Relaxed structures from a DFT study of Sb on Ge's site at the Lomer edge dislocation in Ge (Fd-3m)

They can include metastable forms and reference structures, such as a clean host or a free molecule. Learned potentials proposed many of the starting structures, and made any amorphous part.

The defect in the dipole's cell (Ge559Sb, charge +1), relaxed in r2SCAN:
560
Lattice="19.962 -20.1924 -2.0262 19.9653 20.1924 1.9898 0 0 16.0607" pbc="T T T"
Ge 20.052 -18.033 -0.016
Ge 22.156 -16.59 -0.02
Ge 18.18 -16.541 -0.014
Ge 20.487 -12.27 -0.018
Ge 24.497 -12.274 -0.023
Ge 16.584 -12.21 -0.014
Ge 12.656 -12.086 -0.012
Ge 26.566 -10.853 -0.024
Ge 10.643 -10.762 -0.01
Ge 14.66 -10.764 -0.013
Ge 18.557 -10.793 -0.015
Ge 22.496 -10.822 -0.021
Ge 8.648 -6.773 -0.008
Ge 12.64 -6.772 -0.012
Ge 16.514 -6.61 -0.014
Ge 20.386 -6.494 -0.019
Ge 24.413 -6.46 -0.021
Ge 28.528 -6.334 -0.02
Ge 32.689 -6.335 -0.023
Ge 10.643 -5.474 -0.01
Ge 6.785 -5.265 -0.008
Ge 14.504 -5.265 -0.012
Ge 18.349 -5.057 -0.017
Ge 22.325 -5.035 -0.019
Ge 26.381 -4.961 -0.013
Ge 34.835 -4.961 -0.02
Ge 9.399 -1.311 -0.009
Ge 11.89 -1.312 -0.01
Ge 5.64 -0.822 -0.004
Ge 15.648 -0.821 -0.015
Ge 1.614 -0.746 -0.001
Ge 19.675 -0.746 -0.017
Ge 23.708 -0.69 -0.015
Ge 37.51 -0.689 -0.03
Ge 27.789 -0.513 0.016
Ge 33.429 -0.513 0.008
Ge 30.608 -4.853 0.081
Ge 19.689 -19.442 1.991
Ge 22.334 -15.157 1.988
Ge 18.357 -15.127 1.994
Ge 20.395 -13.696 1.99
Ge 24.424 -13.74 1.984
Ge 16.516 -13.581 1.994
Ge 10.644 -9.426 1.998
Ge 14.659 -9.424 1.994
Ge 18.555 -9.399 1.992
Ge 22.493 -9.371 1.987
Ge 26.561 -9.352 1.986
Ge 30.608 -9.341 1.981
Ge 8.631 -8.103 1.999
Ge 12.655 -8.102 1.996
Ge 16.584 -7.979 1.994
Ge 20.483 -7.92 1.99
Ge 24.494 -7.924 1.988
Ge 28.576 -7.84 1.993
Ge 10.644 -4.174 1.998
Ge 6.872 -3.904 2
Ge 14.418 -3.905 1.996
Ge 18.166 -3.641 1.99
Ge 22.144 -3.601 1.988
Ge 26.252 -3.494 1.989
Ge 34.966 -3.494 1.983
Ge 30.61 -3.222 2.009
Ge 8.873 -2.598 1.998
Ge 12.416 -2.6 1.998
Ge 5.196 -2.219 2.003
Ge 16.093 -2.218 1.992
Ge 20.04 -2.153 1.99
Ge 24.056 -2.109 1.99
Ge 37.16 -2.108 1.975
Ge 28.219 -1.97 1.991
Ge 32.997 -1.97 1.984
Ge 8.275 1.97 2.002
Ge 13.014 1.97 1.995
Ge 4.108 2.113 2.006
Ge 17.182 2.113 1.991
Ge 21.201 2.159 1.989
Ge 25.144 2.235 1.996
Ge 36.074 2.236 1.985
Ge 28.836 2.606 1.983
Ge 32.381 2.604 1.982
Ge 10.644 3.238 1.998
Ge 6.305 3.495 2.002
Ge 14.983 3.495 1.995
Ge 19.096 3.603 1.991
Ge 23.072 3.652 1.991
Ge 26.832 3.909 1.982
Ge 34.384 3.909 1.978
Ge 30.609 4.18 1.981
Ge 8.618 7.823 2
Ge 12.673 7.823 1.997
Ge 16.757 7.919 1.994
Ge 20.767 7.922 1.989
Ge 24.668 7.983 1.984
Ge 28.597 8.105 1.982
Ge 10.645 9.329 2.001
Ge 14.686 9.339 1.997
Ge 18.756 9.37 1.992
Ge 22.696 9.401 1.986
Ge 26.593 9.427 1.983
Ge 24.74 13.583 1.984
Ge 16.842 13.732 1.996
Ge 20.868 13.699 1.99
Ge 22.904 15.135 1.987
Ge 18.928 15.158 1.992
Ge 20.049 -18.034 3.997
Ge 22.154 -16.591 3.994
Ge 18.173 -16.547 3.998
Ge 20.487 -12.269 3.997
Ge 24.496 -12.274 3.992
Ge 16.583 -12.21 4.001
Ge 12.656 -12.085 4.003
Ge 26.566 -10.853 3.992
Ge 10.643 -10.762 4.005
Ge 14.66 -10.763 4.002
Ge 18.556 -10.793 4
Ge 22.496 -10.821 3.994
Ge 8.647 -6.773 4.007
Ge 12.64 -6.772 4.003
Ge 16.515 -6.609 4.001
Ge 20.388 -6.493 3.996
Ge 24.42 -6.454 3.993
Ge 28.553 -6.308 3.991
Ge 32.665 -6.308 3.989
Ge 10.643 -5.474 4.005
Ge 6.784 -5.265 4.007
Ge 14.504 -5.265 4.003
Ge 18.35 -5.057 3.998
Ge 22.328 -5.035 3.996
Ge 26.392 -4.96 3.994
Ge 34.824 -4.96 3.987
Ge 30.608 -4.778 3.999
Ge 9.399 -1.311 4.006
Ge 11.89 -1.312 4.005
Ge 5.638 -0.822 4.011
Ge 15.649 -0.821 4
Ge 1.609 -0.746 4.014
Ge 19.68 -0.746 3.998
Ge 23.719 -0.691 3.997
Ge 37.499 -0.689 3.982
Ge 27.824 -0.548 3.996
Ge 33.394 -0.547 3.989
Ge 7.866 0.555 4.009
Ge 13.422 0.555 4.002
Ge 3.764 0.695 4.013
Ge 17.524 0.696 3.998
Ge 21.563 0.75 3.995
Ge 25.593 0.827 3.994
Ge 35.625 0.828 3.983
Ge 29.362 1.314 3.988
Ge 31.855 1.313 3.987
Ge 10.645 4.774 4.006
Ge 6.435 4.957 4.009
Ge 14.855 4.957 4.003
Ge 18.92 5.036 3.999
Ge 22.896 5.065 3.997
Ge 26.747 5.27 3.99
Ge 34.47 5.269 3.986
Ge 30.61 5.479 3.989
Ge 8.593 6.306 4.008
Ge 12.696 6.305 4.005
Ge 16.827 6.452 4.002
Ge 20.858 6.497 3.998
Ge 24.735 6.612 3.991
Ge 28.612 6.776 3.99
Ge 32.606 6.777 3.986
Ge 14.693 10.841 4.007
Ge 18.761 10.821 4
Ge 22.698 10.795 3.993
Ge 26.594 10.767 3.991
Ge 24.67 12.213 3.992
Ge 16.759 12.269 4.005
Ge 20.769 12.273 3.997
Ge 12.677 12.352 4.017
Ge 19.111 16.592 4
Ge 23.089 16.551 3.996
Ge 21.213 18.039 3.996
Ge 19.689 -19.442 6.004
Ge 22.333 -15.157 6.002
Ge 18.357 -15.127 6.003
Ge 20.395 -13.696 6.002
Ge 24.423 -13.741 5.999
Ge 16.516 -13.581 6.009
Ge 10.644 -9.426 6.013
Ge 14.659 -9.424 6.009
Ge 18.555 -9.399 6.007
Ge 22.495 -9.369 6.001
Ge 26.566 -9.346 5.997
Ge 30.608 -9.336 5.995
Ge 8.631 -8.103 6.015
Ge 12.655 -8.102 6.011
Ge 16.584 -7.979 6.009
Ge 20.484 -7.92 6.004
Ge 24.496 -7.922 5.999
Ge 28.58 -7.831 5.996
Ge 10.644 -4.174 6.013
Ge 6.872 -3.904 6.015
Ge 14.418 -3.904 6.011
Ge 18.167 -3.64 6.005
Ge 22.148 -3.6 6.002
Ge 26.262 -3.493 5.998
Ge 34.957 -3.493 5.992
Ge 30.61 -3.232 5.995
Ge 8.873 -2.598 6.013
Ge 12.416 -2.6 6.012
Ge 5.194 -2.219 6.018
Ge 16.094 -2.218 6.007
Ge 20.043 -2.154 6.005
Ge 24.062 -2.111 6.002
Ge 37.154 -2.11 5.987
Ge 28.232 -1.97 5.998
Ge 32.984 -1.97 5.991
Ge 8.275 1.97 6.016
Ge 13.014 1.97 6.01
Ge 4.107 2.112 6.02
Ge 17.183 2.113 6.006
Ge 21.204 2.158 6.002
Ge 25.153 2.225 6
Ge 36.065 2.226 5.989
Ge 28.836 2.604 5.995
Ge 32.382 2.601 5.994
Ge 10.643 3.238 6.013
Ge 6.304 3.495 6.016
Ge 14.984 3.495 6.01
Ge 19.098 3.602 6.006
Ge 23.078 3.645 6.002
Ge 26.833 3.908 5.997
Ge 34.383 3.907 5.993
Ge 30.609 4.176 5.995
Ge 8.619 7.824 6.015
Ge 12.672 7.824 6.013
Ge 16.757 7.918 6.01
Ge 20.767 7.924 6.004
Ge 24.669 7.983 5.999
Ge 28.597 8.106 5.997
Ge 10.645 9.331 6.016
Ge 14.686 9.339 6.013
Ge 18.756 9.37 6.008
Ge 22.696 9.401 6.001
Ge 26.593 9.428 5.998
Ge 24.739 13.584 5.999
Ge 16.835 13.738 6.01
Ge 20.865 13.7 6.005
Ge 22.903 15.135 6.002
Ge 18.925 15.158 6.007
Ge 20.052 -18.033 8.011
Ge 22.156 -16.59 8.009
Ge 18.18 -16.541 8.009
Ge 20.486 -12.27 8.011
Ge 24.496 -12.274 8.005
Ge 16.584 -12.21 8.016
Ge 12.656 -12.086 8.018
Ge 26.565 -10.853 8.002
Ge 10.643 -10.762 8.02
Ge 14.66 -10.764 8.017
Ge 18.556 -10.793 8.014
Ge 22.496 -10.822 8.007
Ge 8.648 -6.773 8.022
Ge 12.64 -6.772 8.018
Ge 16.515 -6.609 8.016
Ge 20.388 -6.493 8.011
Ge 24.42 -6.454 8.006
Ge 28.553 -6.308 8.001
Ge 32.664 -6.308 7.998
Ge 10.643 -5.474 8.02
Ge 6.784 -5.265 8.022
Ge 14.504 -5.265 8.018
Ge 18.35 -5.057 8.013
Ge 22.328 -5.035 8.009
Ge 26.392 -4.96 8.002
Ge 34.823 -4.96 7.995
Ge 30.608 -4.778 7.99
Ge 9.399 -1.311 8.021
Ge 11.89 -1.312 8.02
Ge 5.638 -0.822 8.026
Ge 15.649 -0.821 8.014
Ge 1.609 -0.746 8.028
Ge 19.68 -0.746 8.012
Ge 23.719 -0.691 8.007
Ge 37.499 -0.689 7.993
Ge 27.824 -0.548 8.001
Ge 33.394 -0.547 7.994
Ge 7.866 0.555 8.024
Ge 13.422 0.555 8.017
Ge 3.764 0.695 8.028
Ge 17.524 0.696 8.013
Ge 21.563 0.75 8.009
Ge 25.593 0.827 8.007
Ge 35.625 0.828 7.995
Ge 29.362 1.314 8.002
Ge 31.854 1.313 8.002
Ge 10.645 4.773 8.021
Ge 6.435 4.957 8.024
Ge 14.855 4.957 8.017
Ge 18.92 5.036 8.013
Ge 22.896 5.065 8.007
Ge 26.748 5.27 8.004
Ge 34.47 5.269 8
Ge 30.61 5.479 8.001
Ge 8.593 6.305 8.022
Ge 12.696 6.305 8.019
Ge 16.828 6.451 8.016
Ge 20.858 6.497 8.011
Ge 24.735 6.612 8.006
Ge 28.612 6.776 8.004
Ge 32.606 6.777 8
Ge 14.689 10.846 8.018
Ge 18.759 10.822 8.015
Ge 22.698 10.795 8.008
Ge 26.594 10.767 8.006
Ge 24.67 12.214 8.007
Ge 16.757 12.27 8.016
Ge 20.768 12.273 8.011
Ge 12.673 12.362 8.019
Ge 19.107 16.593 8.014
Ge 23.087 16.552 8.01
Ge 21.211 18.038 8.01
Ge 19.695 -19.44 10.019
Ge 22.334 -15.157 10.017
Ge 18.357 -15.127 10.02
Ge 20.395 -13.696 10.018
Ge 24.424 -13.739 10.014
Ge 16.517 -13.58 10.024
Ge 10.644 -9.427 10.028
Ge 14.659 -9.425 10.024
Ge 18.555 -9.399 10.022
Ge 22.493 -9.371 10.015
Ge 26.561 -9.352 10.009
Ge 30.608 -9.341 10.008
Ge 8.631 -8.103 10.03
Ge 12.655 -8.102 10.026
Ge 16.584 -7.979 10.023
Ge 20.483 -7.92 10.018
Ge 24.494 -7.924 10.011
Ge 28.576 -7.84 9.999
Ge 10.644 -4.174 10.028
Ge 6.872 -3.904 10.03
Ge 14.418 -3.905 10.026
Ge 18.166 -3.641 10.02
Ge 22.144 -3.601 10.015
Ge 26.252 -3.494 10.006
Ge 34.966 -3.495 10
Ge 30.609 -3.222 9.98
Ge 8.873 -2.598 10.028
Ge 12.416 -2.6 10.027
Ge 5.195 -2.219 10.033
Ge 16.093 -2.218 10.022
Ge 20.04 -2.153 10.02
Ge 24.056 -2.109 10.014
Ge 37.16 -2.108 10
Ge 28.219 -1.969 10.006
Ge 32.997 -1.969 9.999
Ge 8.275 1.97 10.031
Ge 13.014 1.97 10.024
Ge 4.108 2.112 10.035
Ge 17.182 2.113 10.02
Ge 21.201 2.159 10.016
Ge 25.144 2.235 10.005
Ge 36.074 2.236 9.993
Ge 28.837 2.606 10.008
Ge 32.381 2.604 10.007
Ge 10.643 3.238 10.028
Ge 6.304 3.495 10.031
Ge 14.983 3.495 10.025
Ge 19.096 3.603 10.021
Ge 23.072 3.651 10.014
Ge 26.832 3.909 10.011
Ge 34.384 3.909 10.008
Ge 30.609 4.179 10.009
Ge 8.619 7.824 10.029
Ge 12.672 7.824 10.026
Ge 16.757 7.918 10.023
Ge 20.768 7.922 10.018
Ge 24.669 7.983 10.014
Ge 28.598 8.105 10.011
Ge 10.645 9.331 10.026
Ge 14.686 9.339 10.023
Ge 18.756 9.37 10.021
Ge 22.696 9.401 10.015
Ge 26.593 9.427 10.013
Ge 24.739 13.584 10.014
Ge 16.835 13.738 10.023
Ge 20.865 13.7 10.019
Ge 22.903 15.135 10.017
Ge 18.925 15.158 10.02
Ge 30.608 -4.853 11.908
Ge 20.052 -18.033 12.028
Ge 22.156 -16.589 12.025
Ge 18.18 -16.541 12.028
Ge 20.487 -12.27 12.027
Ge 24.497 -12.274 12.022
Ge 16.584 -12.21 12.031
Ge 12.657 -12.086 12.034
Ge 26.566 -10.853 12.018
Ge 10.644 -10.762 12.035
Ge 14.66 -10.763 12.032
Ge 18.557 -10.793 12.03
Ge 22.496 -10.822 12.023
Ge 8.648 -6.773 12.037
Ge 12.64 -6.772 12.034
Ge 16.514 -6.61 12.031
Ge 20.386 -6.494 12.026
Ge 24.413 -6.46 12.02
Ge 28.528 -6.334 12.012
Ge 32.689 -6.335 12.009
Ge 10.643 -5.474 12.035
Ge 6.785 -5.265 12.037
Ge 14.504 -5.265 12.033
Ge 18.348 -5.057 12.028
Ge 22.324 -5.035 12.023
Ge 26.381 -4.961 12.009
Ge 34.835 -4.961 12.003
Ge 9.399 -1.311 12.036
Ge 11.89 -1.312 12.035
Ge 5.64 -0.822 12.041
Ge 15.648 -0.821 12.029
Ge 1.614 -0.746 12.042
Ge 19.675 -0.746 12.027
Ge 23.708 -0.69 12.019
Ge 37.509 -0.689 12.005
Ge 27.789 -0.514 11.982
Ge 33.429 -0.513 11.974
Ge 7.867 0.555 12.039
Ge 13.421 0.556 12.032
Ge 3.766 0.696 12.043
Ge 17.522 0.697 12.028
Ge 21.556 0.753 12.024
Ge 25.566 0.846 12.014
Ge 35.652 0.848 12.003
Ge 29.36 1.319 12.018
Ge 31.856 1.318 12.018
Ge 10.645 4.773 12.036
Ge 6.435 4.957 12.039
Ge 14.855 4.957 12.032
Ge 18.919 5.036 12.028
Ge 22.896 5.065 12.023
Ge 26.747 5.27 12.019
Ge 34.471 5.27 12.015
Ge 30.61 5.479 12.017
Ge 8.593 6.306 12.036
Ge 12.696 6.305 12.034
Ge 16.827 6.452 12.031
Ge 20.857 6.497 12.027
Ge 24.735 6.613 12.021
Ge 28.611 6.776 12.019
Ge 32.606 6.777 12.016
Ge 14.693 10.84 12.03
Ge 18.761 10.82 12.029
Ge 22.698 10.795 12.023
Ge 26.594 10.766 12.021
Ge 24.67 12.213 12.021
Ge 16.759 12.268 12.028
Ge 20.769 12.273 12.025
Ge 12.677 12.352 12.023
Ge 19.11 16.592 12.027
Ge 23.089 16.551 12.025
Ge 21.213 18.039 12.025
Ge 19.696 -19.44 14.037
Ge 22.334 -15.157 14.033
Ge 18.357 -15.127 14.038
Ge 20.395 -13.696 14.034
Ge 24.424 -13.739 14.029
Ge 16.517 -13.58 14.039
Ge 10.644 -9.427 14.043
Ge 14.659 -9.425 14.04
Ge 18.555 -9.399 14.038
Ge 22.493 -9.371 14.031
Ge 26.561 -9.351 14.028
Ge 30.608 -9.346 14.025
Ge 8.631 -8.103 14.045
Ge 12.655 -8.102 14.041
Ge 16.584 -7.979 14.039
Ge 20.483 -7.92 14.034
Ge 24.494 -7.923 14.03
Ge 28.579 -7.842 14.026
Ge 10.644 -4.174 14.043
Ge 6.874 -3.905 14.045
Ge 14.416 -3.905 14.041
Ge 18.16 -3.642 14.036
Ge 22.128 -3.605 14.032
Ge 26.197 -3.521 14.028
Ge 35.021 -3.521 14.022
Sb 30.608 -3.169 14.025
Ge 8.874 -2.598 14.043
Ge 12.415 -2.6 14.043
Ge 5.199 -2.218 14.049
Ge 16.09 -2.217 14.038
Ge 20.032 -2.152 14.035
Ge 24.03 -2.102 14.032
Ge 37.186 -2.102 14.018
Ge 28.041 -1.879 14.029
Ge 33.175 -1.879 14.022
Ge 8.275 1.97 14.047
Ge 13.014 1.97 14.04
Ge 17.182 2.113 14.036
Ge 21.201 2.159 14.033
Ge 25.146 2.234 14.031
Ge 36.072 2.235 14.02
Ge 28.835 2.607 14.026
Ge 32.383 2.604 14.025
Ge 10.644 3.238 14.043
Ge 6.305 3.496 14.047
Ge 14.983 3.495 14.04
Ge 19.095 3.603 14.036
Ge 23.072 3.651 14.033
Ge 26.831 3.911 14.027
Ge 34.385 3.91 14.023
Ge 30.609 4.179 14.025
Ge 8.618 7.823 14.044
Ge 12.673 7.823 14.042
Ge 16.756 7.918 14.039
Ge 20.767 7.922 14.034
Ge 24.668 7.983 14.029
Ge 28.597 8.106 14.027
Ge 10.645 9.329 14.041
Ge 14.685 9.339 14.039
Ge 18.756 9.37 14.037
Ge 22.696 9.401 14.031
Ge 26.593 9.428 14.029
Ge 24.74 13.583 14.029
Ge 16.842 13.732 14.037
Ge 20.867 13.699 14.034
Ge 22.904 15.135 14.032
Ge 18.928 15.158 14.034
Ge 4.108 2.112 14.051
Ge 13.421 0.556 16.048
Ge 17.522 0.697 16.044
Ge 21.556 0.753 16.041
Ge 25.566 0.847 16.047
Ge 35.652 0.848 16.036
Ge 29.36 1.319 16.033
Ge 31.857 1.318 16.032
Ge 14.855 4.957 16.048
Ge 18.919 5.036 16.044
Ge 22.896 5.065 16.041
Ge 26.747 5.27 16.036
Ge 34.471 5.27 16.032
Ge 30.61 5.479 16.033
Ge 12.696 6.305 16.05
Ge 16.827 6.452 16.047
Ge 20.857 6.497 16.043
Ge 24.734 6.613 16.037
Ge 28.611 6.776 16.035
Ge 32.606 6.777 16.031
Ge 14.693 10.841 16.049
Ge 18.761 10.821 16.045
Ge 22.698 10.794 16.039
Ge 26.594 10.766 16.036
Ge 24.67 12.213 16.037
Ge 12.673 12.35 16.05
Ge 16.758 12.269 16.047
Ge 20.769 12.273 16.042
Ge 23.095 16.55 16.041
Ge 19.126 16.588 16.044
Ge 21.222 18.04 16.041
Ge 7.867 0.555 16.055
Ge 3.766 0.696 16.059
Ge 10.645 4.773 16.051
Ge 6.435 4.957 16.055
Ge 8.593 6.306 16.052
